Relaxed structures from a DFT study of these cases:
- benzoic acid adsorbed on amorphous HfO2 with 6.7 OH per nm²
- the reaction PhCOOH → C7H5O2* + H* (by O-H scission; PhCOOH = benzoic acid) on amorphous HfO2 with 6.7 OH per nm²
- the reaction OH* + PhCOOH → C7H5O2* + H2O (PhCOOH = benzoic acid) on amorphous HfO2 with 6.7 OH per nm²

They can include metastable forms and reference structures, such as a clean host or a free molecule. Learned potentials proposed many of the starting structures, and made any amorphous part.

A slab (C7H20Hf28O65), relaxed in r2SCAN+rVV10 with the first 49 atoms held:
120
Lattice="11.0452 0 0 -0.3012 10.8186 0 0 0 35" pbc="T T F"
H 3.936 6.808 6
O 4.146 7.474 6.655
H 0.503 1.544 7.021
H 2.618 3.776 7.006
O 1.034 0.885 7.479
O 1.971 3.436 7.627
H 6.892 8.544 7.691
O 1.544 9.102 7.87
O 9.528 8.735 8.066
Hf 3.057 7.979 8.209
H 4.377 10.627 8.22
O 2.018 6.307 8.3
O 4.565 9.685 8.312
O 6.901 8.256 8.61
Hf -0.088 9.996 8.558
O 10.165 4.413 8.75
Hf 2.333 1.742 8.914
O 4.261 1.958 8.916
Hf 1.026 4.792 8.981
H 6.879 6.044 8.958
O 9.872 0.572 9.287
O 6.962 5.309 9.578
O 7.57 2.533 9.751
Hf 8.725 8.243 9.782
O 1.72 0.124 9.932
Hf 5.617 9.168 10.042
O 1.548 3.061 10.13
Hf 8.717 4.309 10.109
O 3.958 7.954 10.117
Hf 5.618 2.347 10.356
O 9.403 6.454 10.39
O 10.53 9.066 10.431
O 5.564 0.263 10.567
Hf 8.797 1.012 10.78
O 7.66 9.826 10.836
O 0.983 5.385 10.872
O 5.046 4.194 10.951
O 6.887 7.56 10.973
O 9.74 2.813 11.216
Hf 6.206 5.764 11.69
O 1.466 8.172 11.661
Hf 0.732 10.249 11.7
Hf -0.152 6.857 11.828
Hf 0.517 3.438 11.92
O 7.726 4.499 11.956
O 4.279 2.08 12.061
O 6.846 1.814 12.203
Hf 3.387 7.977 12.179
O 5.192 9.052 12.168
O 9.955 0.152 12.256
O 0.975 1.478 12.332
O 4.174 6.112 12.331
O 2.781 10.164 12.541
Hf 5.186 0.306 12.646
O 10.302 5.037 12.597
Hf 4.025 4.001 12.769
O 9.402 8.085 12.793
Hf 7.381 8.726 12.759
O 2.084 3.865 13.169
O 6.734 6.905 13.478
O 6.681 10.461 13.543
Hf 7.474 3.108 13.618
O 5.773 4.247 13.609
O 0.43 9.899 13.724
O 0.383 6.87 13.924
Hf 10.781 1.062 13.96
O 8.853 1.692 14.24
O -0.086 3.146 14.228
O 3.009 8.104 14.243
O 4.379 0.175 14.504
Hf 10.221 5.142 14.582
Hf 10.161 8.568 14.747
Hf 2.235 10.079 14.741
O 8.277 4.688 14.797
H 5.81 4.847 14.928
O 7.979 8.787 14.857
O 3.208 5.204 15.017
O 1.554 1.218 15.055
O 6.52 1.857 15.06
Hf 7.92 0.15 15.248
Hf 1.855 3.311 15.167
O 3.883 2.858 15.306
Hf 7.415 6.688 15.367
Hf 1.93 6.795 15.379
O 9.688 10.517 15.468
O 9.452 6.824 15.623
O 0.746 5.042 15.817
O 5.898 5.285 15.852
O 0.978 8.608 15.866
Hf 4.91 1.298 16.078
O 6.067 10.57 16.611
H 10.474 0.434 16.742
O 3.065 10.677 16.694
Hf 4.186 4.658 16.795
H 5.964 9.624 16.829
O 6.586 7.65 16.927
O 8.442 1.445 17.062
O 2.966 6.454 17.17
O 2.35 3.593 17.251
O 10.633 1.183 17.431
H 7.704 3.786 17.434
H 2.437 10.757 17.418
C 9.511 1.847 17.542
H 5.98 7.142 17.487
O 5.055 2.792 17.598
H 1.671 4.175 17.614
C 8.555 4.064 18.047
H 3.173 6.914 17.987
C 9.595 3.147 18.227
H 5.59 2.797 18.394
H 7.876 6.068 18.435
O 4.92 5.522 18.486
C 8.66 5.334 18.596
C 10.723 3.496 18.973
H 5.609 5.145 19.035
H 0.477 2.776 19.098
C 9.79 5.685 19.329
C 10.814 4.764 19.527
H 9.874 6.684 19.739
H 0.644 5.039 20.105

A slab (C7H20Hf28O65), relaxed in r2SCAN+rVV10 with the first 49 atoms held:
120
Lattice="11.0452 0 0 -0.3012 10.8186 0 0 0 35" pbc="T T F"
H 3.936 6.808 6
O 4.146 7.474 6.655
H 0.503 1.544 7.021
H 2.618 3.776 7.006
O 1.034 0.885 7.479
O 1.971 3.436 7.627
H 6.892 8.544 7.691
O 1.544 9.102 7.87
O 9.528 8.735 8.066
Hf 3.057 7.979 8.209
H 4.377 10.627 8.22
O 2.018 6.307 8.3
O 4.565 9.685 8.312
O 6.901 8.256 8.61
Hf -0.088 9.996 8.558
O 10.165 4.413 8.75
Hf 2.333 1.742 8.914
O 4.261 1.958 8.916
Hf 1.026 4.792 8.981
H 6.879 6.044 8.958
O 9.872 0.572 9.287
O 6.962 5.309 9.578
O 7.57 2.533 9.751
Hf 8.725 8.243 9.782
O 1.72 0.124 9.932
Hf 5.617 9.168 10.042
O 1.548 3.061 10.13
Hf 8.717 4.309 10.109
O 3.958 7.954 10.117
Hf 5.618 2.347 10.356
O 9.403 6.454 10.39
O 10.53 9.066 10.431
O 5.564 0.263 10.567
Hf 8.797 1.012 10.78
O 7.66 9.826 10.836
O 0.983 5.385 10.872
O 5.046 4.194 10.951
O 6.887 7.56 10.973
O 9.74 2.813 11.216
Hf 6.206 5.764 11.69
O 1.466 8.172 11.661
Hf 0.732 10.249 11.7
Hf -0.152 6.857 11.828
Hf 0.517 3.438 11.92
O 7.726 4.499 11.956
O 4.279 2.08 12.061
O 6.846 1.814 12.203
Hf 3.387 7.977 12.179
O 5.192 9.052 12.168
O 9.96 0.154 12.253
O 0.981 1.481 12.334
O 4.174 6.112 12.335
O 2.781 10.167 12.541
Hf 5.187 0.305 12.647
O 10.299 5.038 12.596
Hf 4.029 3.992 12.775
O 9.402 8.088 12.793
Hf 7.38 8.725 12.759
O 2.083 3.891 13.17
O 6.738 6.905 13.479
O 6.685 10.461 13.541
Hf 7.474 3.111 13.617
O 5.777 4.258 13.611
O 0.432 9.899 13.724
O 0.38 6.871 13.92
Hf 10.78 1.063 13.959
O 8.853 1.694 14.238
O -0.084 3.146 14.22
O 3.007 8.108 14.242
O 4.384 0.165 14.505
Hf 10.219 5.139 14.58
Hf 10.158 8.572 14.746
Hf 2.236 10.083 14.74
O 8.276 4.689 14.802
H 5.802 4.862 14.929
O 7.977 8.785 14.859
O 3.208 5.22 15.043
O 1.55 1.219 15.058
O 6.521 1.861 15.054
Hf 7.919 0.154 15.248
Hf 1.857 3.311 15.16
O 3.879 2.858 15.25
Hf 7.422 6.689 15.369
Hf 1.918 6.798 15.365
O 9.686 10.517 15.461
O 9.457 6.824 15.621
O 0.744 5.04 15.813
O 5.89 5.301 15.855
O 0.978 8.611 15.867
Hf 4.906 1.315 16.069
O 6.057 10.579 16.603
H 10.483 0.436 16.745
O 3.056 10.697 16.698
Hf 4.187 4.683 16.806
H 5.949 9.635 16.822
O 6.602 7.655 16.934
O 8.449 1.431 17.062
O 2.356 3.601 17.245
O 2.936 6.48 17.189
H 2.708 0.013 17.394
O 10.64 1.182 17.431
C 9.512 1.84 17.545
H 7.648 3.727 17.526
H 6.036 7.107 17.497
O 5.034 2.806 17.566
H 1.662 4.181 17.585
H 3.033 7.063 17.942
C 8.514 4.021 18.108
C 9.585 3.134 18.24
H 5.496 2.938 18.398
O 5.024 5.359 18.518
H 7.764 5.972 18.579
C 8.592 5.281 18.683
C 10.723 3.5 18.962
H 0.497 2.8 19.057
H 4.694 5.907 19.228
C 9.734 5.654 19.385
C 10.792 4.761 19.535
H 9.797 6.644 19.819
H 0.628 5.051 20.097

A slab (C7H20Hf28O65), relaxed in r2SCAN+rVV10 with the first 49 atoms held:
120
Lattice="11.0452 0 0 -0.3012 10.8186 0 0 0 35" pbc="T T F"
H 3.936 6.808 6
O 4.146 7.474 6.655
H 0.503 1.544 7.021
H 2.618 3.776 7.006
O 1.034 0.885 7.479
O 1.971 3.436 7.627
H 6.892 8.544 7.691
O 1.544 9.102 7.87
O 9.528 8.735 8.066
Hf 3.057 7.979 8.209
H 4.377 10.627 8.22
O 2.018 6.307 8.3
O 4.565 9.685 8.312
O 6.901 8.256 8.61
Hf -0.088 9.996 8.558
O 10.165 4.413 8.75
Hf 2.333 1.742 8.914
O 4.261 1.958 8.916
Hf 1.026 4.792 8.981
H 6.879 6.044 8.958
O 9.872 0.572 9.287
O 6.962 5.309 9.578
O 7.57 2.533 9.751
Hf 8.725 8.243 9.782
O 1.72 0.124 9.932
Hf 5.617 9.168 10.042
O 1.548 3.061 10.13
Hf 8.717 4.309 10.109
O 3.958 7.954 10.117
Hf 5.618 2.347 10.356
O 9.403 6.454 10.39
O 10.53 9.066 10.431
O 5.564 0.263 10.567
Hf 8.797 1.012 10.78
O 7.66 9.826 10.836
O 0.983 5.385 10.872
O 5.046 4.194 10.951
O 6.887 7.56 10.973
O 9.74 2.813 11.216
Hf 6.206 5.764 11.69
O 1.466 8.172 11.661
Hf 0.732 10.249 11.7
Hf -0.152 6.857 11.828
Hf 0.517 3.438 11.92
O 7.726 4.499 11.956
O 4.279 2.08 12.061
O 6.846 1.814 12.203
Hf 3.387 7.977 12.179
O 5.192 9.052 12.168
O 9.952 0.177 12.265
O 0.981 1.481 12.343
O 4.178 6.12 12.335
Hf 5.167 0.306 12.644
O 10.29 5.041 12.587
O 2.789 10.187 12.551
Hf 4.03 3.987 12.792
O 9.397 8.108 12.827
Hf 7.383 8.686 12.757
O 2.079 3.917 13.149
O 6.776 6.862 13.459
O 6.713 10.45 13.495
Hf 7.484 3.13 13.585
O 5.799 4.292 13.579
O 0.443 9.911 13.73
O 0.402 6.866 13.909
Hf 10.781 1.065 13.99
O -0.069 3.159 14.21
O 3.015 8.121 14.247
O 8.86 1.747 14.305
O 4.455 0.102 14.534
Hf 10.261 5.154 14.571
O 8.293 4.73 14.799
H 5.748 4.956 14.829
Hf 10.169 8.605 14.776
Hf 2.253 10.093 14.76
O 7.863 8.713 14.938
O 6.504 1.881 14.959
O 3.206 5.238 15.006
O 1.556 1.232 15.071
O 3.894 2.868 15.109
Hf 1.873 3.326 15.138
Hf 7.886 0.159 15.162
Hf 7.487 6.628 15.349
Hf 1.937 6.811 15.383
O 9.594 10.508 15.379
O 9.506 6.829 15.615
O 0.765 5.043 15.821
O 5.838 5.408 15.754
O 0.981 8.635 15.857
Hf 4.909 1.389 16.036
O 3.117 10.74 16.684
O 6.592 0.158 16.773
Hf 4.195 4.769 16.79
O 2.411 3.595 17.207
O 2.96 6.518 17.183
O 6.98 7.065 17.373
O 5.06 2.913 17.48
H 6.203 10.269 17.474
H 2.577 10.791 17.479
H 1.717 4.138 17.601
H 6.376 6.364 17.778
H 6.629 7.924 17.828
H 3.225 7.137 17.893
H 5.377 2.916 18.388
O 5.132 5.501 18.423
O 6.014 9.086 18.514
H 4.807 6.297 18.88
O 4.134 8.023 19.126
C 4.856 9.038 19.059
H 2.331 9.662 19.719
C 4.364 10.32 19.662
H 6.609 0.395 19.764
C 3.003 10.487 19.926
C 5.552 0.537 19.956
C 2.832 0.871 20.434
C 5.083 1.726 20.502
H 1.772 1.003 20.613
C 3.721 1.902 20.723
H 5.778 2.52 20.757
H 3.355 2.839 21.125

A slab (C7H20Hf28O65), relaxed in r2SCAN+rVV10 with the first 49 atoms held:
120
Lattice="11.0452 0 0 -0.3012 10.8186 0 0 0 35" pbc="T T F"
H 3.936 6.808 6
O 4.146 7.474 6.655
H 0.503 1.544 7.021
H 2.618 3.776 7.006
O 1.034 0.885 7.479
O 1.971 3.436 7.627
H 6.892 8.544 7.691
O 1.544 9.102 7.87
O 9.528 8.735 8.066
Hf 3.057 7.979 8.209
H 4.377 10.627 8.22
O 2.018 6.307 8.3
O 4.565 9.685 8.312
O 6.901 8.256 8.61
Hf -0.088 9.996 8.558
O 10.165 4.413 8.75
Hf 2.333 1.742 8.914
O 4.261 1.958 8.916
Hf 1.026 4.792 8.981
H 6.879 6.044 8.958
O 9.872 0.572 9.287
O 6.962 5.309 9.578
O 7.57 2.533 9.751
Hf 8.725 8.243 9.782
O 1.72 0.124 9.932
Hf 5.617 9.168 10.042
O 1.548 3.061 10.13
Hf 8.717 4.309 10.109
O 3.958 7.954 10.117
Hf 5.618 2.347 10.356
O 9.403 6.454 10.39
O 10.53 9.066 10.431
O 5.564 0.263 10.567
Hf 8.797 1.012 10.78
O 7.66 9.826 10.836
O 0.983 5.385 10.872
O 5.046 4.194 10.951
O 6.887 7.56 10.973
O 9.74 2.813 11.216
Hf 6.206 5.764 11.69
O 1.466 8.172 11.661
Hf 0.732 10.249 11.7
Hf -0.152 6.857 11.828
Hf 0.517 3.438 11.92
O 7.726 4.499 11.956
O 4.279 2.08 12.061
O 6.846 1.814 12.203
Hf 3.387 7.977 12.179
O 5.192 9.052 12.168
O 9.956 0.161 12.261
O 0.975 1.473 12.328
O 4.17 6.109 12.33
O 2.801 10.174 12.546
Hf 5.159 0.301 12.63
O 10.295 5.043 12.592
Hf 7.383 8.697 12.746
Hf 4.014 4.007 12.76
O 9.404 8.088 12.793
O 2.087 3.844 13.193
O 6.731 6.882 13.464
O 6.693 10.46 13.496
Hf 7.485 3.121 13.613
O 5.758 4.217 13.615
O 0.455 9.895 13.724
O 0.396 6.868 13.915
Hf 10.787 1.062 13.987
O 8.855 1.717 14.247
O -0.076 3.157 14.191
O 3.031 8.107 14.238
O 4.428 0.178 14.518
Hf 10.227 5.145 14.58
Hf 2.256 10.093 14.749
O 8.282 4.702 14.79
Hf 10.162 8.588 14.75
O 7.938 8.755 14.839
H 5.811 4.854 14.903
O 1.602 1.206 15.032
O 3.203 5.19 15.023
Hf 7.918 0.128 15.149
O 6.576 1.874 15.123
Hf 1.817 3.316 15.196
O 3.861 2.854 15.384
Hf 7.427 6.697 15.372
Hf 1.939 6.807 15.367
O 9.632 10.506 15.366
O 9.465 6.833 15.624
O 0.752 5.063 15.824
O 5.9 5.3 15.825
O 0.999 8.615 15.857
Hf 4.931 1.312 16.093
O 6.179 10.639 16.649
O 3.118 10.678 16.71
Hf 4.218 4.685 16.785
H 6.094 9.702 16.913
O 10.974 2.339 17.011
O 6.622 7.63 16.956
O 2.995 6.477 17.156
O 2.362 3.688 17.338
H 2.79 0.064 17.413
H 6.033 7.107 17.524
O 5.013 2.791 17.645
H 1.654 4.292 17.603
C 0.328 1.478 17.792
H 2.011 2.323 17.947
H 3.221 6.956 17.958
C 10.537 0.372 18.293
O 1.567 1.463 18.271
H 8.747 1.554 18.28
H 0.805 9.769 18.36
C 9.17 0.574 18.48
H 5.416 2.806 18.514
O 4.972 5.552 18.465
C -0.249 9.938 18.536
C 9.986 8.882 18.927
C 8.077 10.351 18.941
H 5.717 5.196 18.953
H 10.415 7.896 19.058
C 8.629 9.09 19.144
H 7.021 10.509 19.109
H 7.994 8.269 19.449

A slab (C7H20Hf28O65), relaxed in r2SCAN+rVV10 with the first 49 atoms held:
120
Lattice="11.0452 0 0 -0.3012 10.8186 0 0 0 35" pbc="T T F"
H 3.936 6.808 6
O 4.146 7.474 6.655
H 0.503 1.544 7.021
H 2.618 3.776 7.006
O 1.034 0.885 7.479
O 1.971 3.436 7.627
H 6.892 8.544 7.691
O 1.544 9.102 7.87
O 9.528 8.735 8.066
Hf 3.057 7.979 8.209
H 4.377 10.627 8.22
O 2.018 6.307 8.3
O 4.565 9.685 8.312
O 6.901 8.256 8.61
Hf -0.088 9.996 8.558
O 10.165 4.413 8.75
Hf 2.333 1.742 8.914
O 4.261 1.958 8.916
Hf 1.026 4.792 8.981
H 6.879 6.044 8.958
O 9.872 0.572 9.287
O 6.962 5.309 9.578
O 7.57 2.533 9.751
Hf 8.725 8.243 9.782
O 1.72 0.124 9.932
Hf 5.617 9.168 10.042
O 1.548 3.061 10.13
Hf 8.717 4.309 10.109
O 3.958 7.954 10.117
Hf 5.618 2.347 10.356
O 9.403 6.454 10.39
O 10.53 9.066 10.431
O 5.564 0.263 10.567
Hf 8.797 1.012 10.78
O 7.66 9.826 10.836
O 0.983 5.385 10.872
O 5.046 4.194 10.951
O 6.887 7.56 10.973
O 9.74 2.813 11.216
Hf 6.206 5.764 11.69
O 1.466 8.172 11.661
Hf 0.732 10.249 11.7
Hf -0.152 6.857 11.828
Hf 0.517 3.438 11.92
O 7.726 4.499 11.956
O 4.279 2.08 12.061
O 6.846 1.814 12.203
Hf 3.387 7.977 12.179
O 5.192 9.052 12.168
O 9.976 0.16 12.239
O 0.989 1.486 12.34
O 4.177 6.115 12.331
O 2.793 10.17 12.542
Hf 5.179 0.3 12.644
O 10.292 5.04 12.606
Hf 4.032 3.996 12.782
O 9.402 8.097 12.794
Hf 7.377 8.722 12.762
O 2.085 3.895 13.159
O 6.748 6.893 13.478
O 6.692 10.469 13.536
Hf 7.476 3.113 13.585
O 5.789 4.276 13.6
O 0.452 9.897 13.721
O 0.388 6.871 13.923
Hf 10.782 1.059 13.971
O 8.857 1.722 14.212
O -0.077 3.153 14.234
O 3.015 8.116 14.248
O 4.402 0.154 14.513
Hf 10.235 5.148 14.591
Hf 10.153 8.588 14.741
Hf 2.239 10.087 14.751
O 8.289 4.626 14.884
H 5.823 4.869 14.916
O 7.945 8.769 14.865
O 3.216 5.229 15.013
O 1.554 1.229 15.07
O 6.534 1.89 15.055
Hf 1.861 3.317 15.147
Hf 7.934 0.176 15.231
O 3.901 2.875 15.227
Hf 7.405 6.728 15.389
Hf 1.928 6.81 15.377
O 9.654 10.507 15.358
O 9.444 6.821 15.617
O 0.76 5.047 15.812
O 5.902 5.304 15.846
O 0.979 8.618 15.868
Hf 4.913 1.328 16.055
H 8.462 3.757 16.35
O 6.091 10.628 16.624
O 3.055 10.738 16.708
Hf 4.187 4.689 16.778
O 6.578 7.675 16.945
H 5.983 9.687 16.86
O 8.608 1.406 17.026
O 2.382 3.56 17.218
O 9.048 3.607 17.156
O 2.943 6.451 17.183
H 2.687 0.126 17.368
C 9.264 2.346 17.467
H 5.991 7.158 17.517
O 5.057 2.821 17.57
H 1.698 4.088 17.646
H 10.59 0.085 17.798
H 3.171 6.923 17.987
C 10.968 0.865 18.448
C 10.384 2.133 18.401
H 5.399 2.812 18.464
O 4.917 5.543 18.477
H 5.708 5.222 18.914
H 10.42 4.15 19.142
C 10.875 3.169 19.2
C 0.999 0.64 19.294
H 1.154 10.476 19.332
C 1.481 1.668 20.099
C 0.893 2.928 20.057
H 1.275 3.726 20.682
H 2.319 1.487 20.761

A slab (C7H20Hf28O65), relaxed in r2SCAN+rVV10 with the first 49 atoms held:
120
Lattice="11.0452 0 0 -0.3012 10.8186 0 0 0 35" pbc="T T F"
H 3.936 6.808 6
O 4.146 7.474 6.655
H 0.503 1.544 7.021
H 2.618 3.776 7.006
O 1.034 0.885 7.479
O 1.971 3.436 7.627
H 6.892 8.544 7.691
O 1.544 9.102 7.87
O 9.528 8.735 8.066
Hf 3.057 7.979 8.209
H 4.377 10.627 8.22
O 2.018 6.307 8.3
O 4.565 9.685 8.312
O 6.901 8.256 8.61
Hf -0.088 9.996 8.558
O 10.165 4.413 8.75
Hf 2.333 1.742 8.914
O 4.261 1.958 8.916
Hf 1.026 4.792 8.981
H 6.879 6.044 8.958
O 9.872 0.572 9.287
O 6.962 5.309 9.578
O 7.57 2.533 9.751
Hf 8.725 8.243 9.782
O 1.72 0.124 9.932
Hf 5.617 9.168 10.042
O 1.548 3.061 10.13
Hf 8.717 4.309 10.109
O 3.958 7.954 10.117
Hf 5.618 2.347 10.356
O 9.403 6.454 10.39
O 10.53 9.066 10.431
O 5.564 0.263 10.567
Hf 8.797 1.012 10.78
O 7.66 9.826 10.836
O 0.983 5.385 10.872
O 5.046 4.194 10.951
O 6.887 7.56 10.973
O 9.74 2.813 11.216
Hf 6.206 5.764 11.69
O 1.466 8.172 11.661
Hf 0.732 10.249 11.7
Hf -0.152 6.857 11.828
Hf 0.517 3.438 11.92
O 7.726 4.499 11.956
O 4.279 2.08 12.061
O 6.846 1.814 12.203
Hf 3.387 7.977 12.179
O 5.192 9.052 12.168
O 9.956 0.158 12.261
O 0.977 1.478 12.335
O 4.174 6.113 12.33
O 2.798 10.182 12.545
Hf 5.144 0.297 12.637
O 10.3 5.037 12.598
Hf 7.379 8.705 12.746
Hf 4.028 4.003 12.775
O 9.404 8.089 12.782
O 2.087 3.873 13.161
O 6.736 6.891 13.469
O 6.681 10.463 13.504
Hf 7.481 3.123 13.609
O 5.778 4.249 13.611
O 0.452 9.906 13.725
O 0.387 6.871 13.915
Hf 10.789 1.064 13.976
O -0.077 3.151 14.227
O 3.014 8.115 14.24
O 8.859 1.713 14.257
O 4.432 0.135 14.539
Hf 10.222 5.145 14.584
Hf 10.163 8.574 14.733
O 8.276 4.701 14.79
O 7.951 8.77 14.831
Hf 2.241 10.089 14.772
H 5.804 4.873 14.921
O 3.21 5.208 15.009
O 1.557 1.228 15.062
O 6.565 1.87 15.101
Hf 7.9 0.142 15.158
Hf 1.862 3.327 15.162
O 3.902 2.859 15.268
Hf 7.421 6.702 15.373
Hf 1.931 6.8 15.371
O 9.648 10.495 15.4
O 9.46 6.837 15.614
O 0.753 5.047 15.813
O 5.885 5.32 15.841
O 0.989 8.618 15.854
Hf 4.91 1.331 16.087
O 6.197 10.685 16.69
O 3.047 10.759 16.721
Hf 4.19 4.691 16.801
O 6.621 7.68 16.937
H 9.984 0.373 16.988
H 6.106 9.753 16.967
O 2.391 3.585 17.226
O 2.976 6.483 17.153
H 8.118 3.09 17.322
H 2.676 0.142 17.384
O 9.515 1.119 17.44
H 6.02 7.196 17.523
O 5.091 2.836 17.584
H 1.694 4.077 17.677
H 7.429 5.389 17.878
C 8.748 3.705 17.954
H 3.151 6.937 17.981
C 10.431 1.847 18.111
C 8.375 5.009 18.247
O 0.489 1.421 18.367
H 5.585 2.845 18.405
C 9.955 3.206 18.45
O 4.891 5.547 18.501
C 9.202 5.827 19.01
H 5.517 5.164 19.118
C 10.774 4.021 19.236
H 8.909 6.852 19.203
C 10.402 5.329 19.508
H 0.652 3.604 19.623
H 0.001 5.961 20.107

A slab (C7H20Hf28O65), relaxed in r2SCAN+rVV10 with the first 49 atoms held:
120
Lattice="11.0452 0 0 -0.3012 10.8186 0 0 0 35" pbc="T T F"
H 3.936 6.808 6
O 4.146 7.474 6.655
H 0.503 1.544 7.021
H 2.618 3.776 7.005
O 1.034 0.885 7.479
O 1.971 3.436 7.627
H 6.892 8.544 7.691
O 1.544 9.102 7.87
O 9.528 8.735 8.066
Hf 3.057 7.979 8.209
H 4.377 10.627 8.22
O 2.018 6.307 8.3
O 4.565 9.685 8.312
O 6.901 8.256 8.61
Hf -0.088 9.996 8.558
O 10.165 4.413 8.75
Hf 2.333 1.742 8.914
O 4.261 1.958 8.916
Hf 1.026 4.792 8.981
H 6.879 6.044 8.958
O 9.872 0.572 9.287
O 6.962 5.309 9.578
O 7.57 2.533 9.751
Hf 8.725 8.243 9.782
O 1.72 0.124 9.932
Hf 5.617 9.168 10.042
O 1.548 3.061 10.13
Hf 8.717 4.309 10.109
O 3.958 7.954 10.117
Hf 5.618 2.347 10.356
O 9.403 6.454 10.39
O 10.53 9.066 10.431
O 5.564 0.263 10.567
Hf 8.797 1.012 10.78
O 7.66 9.826 10.836
O 0.983 5.385 10.872
O 5.046 4.194 10.951
O 6.887 7.56 10.973
O 9.74 2.813 11.216
Hf 6.206 5.764 11.69
O 1.466 8.172 11.661
Hf 0.732 10.249 11.7
Hf -0.152 6.857 11.828
Hf 0.517 3.438 11.92
O 7.726 4.499 11.956
O 4.279 2.08 12.061
O 6.846 1.814 12.203
Hf 3.387 7.977 12.179
O 5.192 9.052 12.168
O 9.973 0.175 12.232
O 1 1.496 12.352
O 4.182 6.125 12.354
O 2.789 10.168 12.534
Hf 5.196 0.298 12.647
O 10.286 5.05 12.588
Hf 4.034 3.958 12.81
O 9.398 8.106 12.812
Hf 7.368 8.739 12.774
O 2.064 4.019 13.166
O 6.774 6.88 13.446
Hf 7.475 3.106 13.611
O 5.799 4.314 13.62
O 6.673 10.457 13.613
O 0.45 9.901 13.715
O 0.404 6.86 13.917
Hf 10.735 1.064 13.966
O 10.956 3.161 14.181
O 8.819 1.713 14.297
O 3.001 8.144 14.266
O 4.368 0.196 14.49
Hf 10.263 5.136 14.569
Hf 10.145 8.596 14.747
Hf 2.226 10.106 14.737
O 8.299 4.723 14.782
O 3.836 2.888 14.881
H 5.777 4.954 14.871
O 7.897 8.685 14.9
O 1.503 1.256 15.09
O 6.506 1.936 15.1
Hf 1.849 3.311 15.097
O 3.257 5.352 15.105
Hf 7.503 6.633 15.288
O 9.618 10.482 15.261
Hf 7.891 0.158 15.376
Hf 1.885 6.854 15.378
O 9.509 6.811 15.63
O 0.777 5.015 15.827
O 5.883 5.428 15.81
O 0.961 8.645 15.873
Hf 4.788 1.473 15.972
O 5.865 10.809 16.64
O 3.018 10.806 16.689
Hf 4.188 4.935 16.824
H 5.622 10.004 17.099
O 8.757 1.174 17.221
O 2.546 3.558 17.171
O 6.927 7.393 17.239
O 2.847 6.562 17.267
H 2.646 0.122 17.367
O 5.135 3.082 17.428
H 6.093 3.16 17.517
O 8.224 9.817 17.451
H 1.811 4.033 17.582
H 7.34 8.202 17.598
C 9.126 0.078 17.745
H 6.237 6.925 17.822
H 2.971 7.115 18.041
H 10.82 2.09 18.211
O 5.127 5.937 18.406
C 10.363 0.034 18.566
C 0.12 1.171 18.668
H 5.591 5.384 19.041
H 9.883 8.764 18.992
C 10.498 9.647 19.114
C 1.345 1.103 19.318
H 1.98 1.98 19.372
C 0.671 9.582 19.774
C 1.469 10.717 19.874
H 1.006 8.644 20.199
H 2.428 10.664 20.376

A slab (C7H18Hf28O64), relaxed in r2SCAN+rVV10 with the first 49 atoms held:
117
Lattice="11.0452 0 0 -0.3012 10.8186 0 0 0 35" pbc="T T F"
H 3.936 6.808 6
O 4.147 7.473 6.655
H 0.503 1.544 7.021
H 2.618 3.776 7.005
O 1.034 0.885 7.479
O 1.971 3.436 7.627
H 6.892 8.544 7.691
O 1.544 9.102 7.869
O 9.528 8.735 8.066
Hf 3.057 7.979 8.209
H 4.377 10.627 8.22
O 2.018 6.307 8.3
O 4.565 9.685 8.311
O 6.901 8.257 8.61
Hf -0.088 9.996 8.559
O 10.165 4.413 8.75
Hf 2.333 1.742 8.914
O 4.261 1.958 8.916
Hf 1.026 4.792 8.981
H 6.879 6.044 8.958
O 9.872 0.572 9.287
O 6.962 5.309 9.578
O 7.571 2.533 9.751
Hf 8.725 8.243 9.782
O 1.72 0.124 9.932
Hf 5.617 9.168 10.042
O 1.548 3.061 10.13
Hf 8.717 4.309 10.109
O 3.958 7.954 10.117
Hf 5.618 2.347 10.356
O 9.403 6.454 10.389
O 10.53 9.066 10.431
O 5.564 0.263 10.567
Hf 8.797 1.012 10.78
O 7.66 9.826 10.836
O 0.983 5.385 10.872
O 5.046 4.194 10.951
O 6.887 7.56 10.973
O 9.74 2.813 11.216
Hf 6.206 5.764 11.69
O 1.466 8.172 11.661
Hf 0.733 10.249 11.7
Hf -0.152 6.857 11.828
Hf 0.517 3.438 11.92
O 7.726 4.499 11.956
O 4.279 2.079 12.061
O 6.846 1.814 12.203
Hf 3.387 7.977 12.179
O 5.192 9.052 12.168
O 9.985 0.167 12.218
O 1.006 1.494 12.353
O 4.197 6.141 12.369
O 10.287 5.052 12.598
O 2.782 10.165 12.558
Hf 5.207 0.314 12.672
Hf 4.049 3.951 12.836
Hf 7.384 8.762 12.769
O 9.395 8.108 12.856
O 2.068 4.063 13.138
O 6.833 6.87 13.4
Hf 7.435 3.12 13.607
O 6.706 10.453 13.621
O 5.794 4.411 13.708
O 0.443 9.881 13.721
O 0.416 6.836 13.936
Hf 10.728 1.059 13.955
O 8.816 1.758 14.24
O -0.058 3.153 14.166
O 3.003 8.101 14.265
O 4.396 0.12 14.523
Hf 10.302 5.122 14.585
O 3.824 2.782 14.651
Hf 2.231 10.082 14.734
O 8.319 4.719 14.77
Hf 10.155 8.597 14.786
O 6.435 1.914 14.993
H 5.73 5.139 15.022
O 7.848 8.626 14.992
O 1.494 1.224 15.086
Hf 1.874 3.293 15.052
O 3.245 5.219 15.193
Hf 7.537 6.602 15.189
O 9.566 10.487 15.222
Hf 7.858 0.268 15.393
Hf 1.924 6.815 15.391
O 9.519 6.788 15.653
O 0.813 4.963 15.85
O 0.959 8.61 15.883
Hf 4.687 1.517 15.958
O 5.871 5.655 15.954
O 6.163 0.118 16.68
O 2.99 10.814 16.698
Hf 4.207 4.883 16.944
O 8.652 1.67 16.98
O 2.891 3.136 17.013
H 6.387 3.197 17.102
O 5.429 3.15 17.212
O 2.983 6.654 17.213
H 2.575 0.168 17.32
H 5.753 10.24 17.329
O 8.389 10.358 17.524
C 9.143 0.706 17.657
H 2.393 2.914 17.813
H 2.953 7.054 18.084
H 10.1 3.1 18.426
C 10.359 0.975 18.475
H 10.585 9.726 18.605
C 10.736 2.288 18.757
O 4.364 5.324 18.89
C -0.165 10.736 18.86
C 0.871 2.541 19.448
H 4.926 4.77 19.437
C 1.329 0.172 19.525
H 1.148 3.561 19.695
C 1.696 1.482 19.826
H 1.674 10.168 19.811
H 2.621 1.678 20.356
